Relaxed structures from a DFT study of gaseous Zn(tBu); name: (tert-butyl)zinc

They can include metastable forms and fragments. An ion may have rearranged or come apart. Learned potentials proposed many of the starting structures.

The neutral form of Zn(tBu) (4 C, 9 H and 1 Zn atoms, doublet), relaxed in ωB97X-D3(BJ):
14
pbc="F F F"
Zn 1.207 -1.461 1.532
C -0.814 -1.066 -0.581
C 0.162 -0.197 0.206
C -0.571 0.844 1.049
C 1.193 0.455 -0.712
H -1.391 -0.445 -1.296
H -0.297 -1.843 -1.169
H -1.544 -1.569 0.075
H -1.296 0.382 1.74
H 0.123 1.458 1.646
H -1.139 1.536 0.394
H 1.924 1.061 -0.151
H 1.753 -0.289 -1.302
H 0.691 1.133 -1.432

The cation of Zn(tBu) (4 C, 9 H and 1 Zn atoms, charge +1, singlet), relaxed in ωB97X-D3(BJ):
14
pbc="F F F"
Zn 1.194 -1.382 1.529
C -0.803 -1.108 -0.555
C 0.121 -0.14 0.155
C -0.581 0.861 1.051
C 1.209 0.45 -0.719
H -1.383 -0.507 -1.282
H -0.263 -1.876 -1.128
H -1.527 -1.585 0.121
H -1.303 0.393 1.734
H 0.117 1.493 1.618
H -1.154 1.529 0.379
H 1.915 1.08 -0.16
H 1.758 -0.31 -1.293
H 0.698 1.104 -1.451

The anion of Zn(tBu) (4 C, 9 H and 1 Zn atoms, charge -1, singlet), relaxed in ωB97X-D3(BJ):
14
pbc="F F F"
Zn 1.285 -1.556 1.631
C -0.813 -1.045 -0.585
C 0.174 -0.21 0.22
C -0.574 0.843 1.027
C 1.172 0.461 -0.713
H -1.403 -0.432 -1.314
H -0.301 -1.832 -1.173
H -1.545 -1.558 0.066
H -1.299 0.386 1.728
H 0.115 1.457 1.638
H -1.152 1.552 0.382
H 1.914 1.065 -0.156
H 1.744 -0.28 -1.305
H 0.682 1.15 -1.447
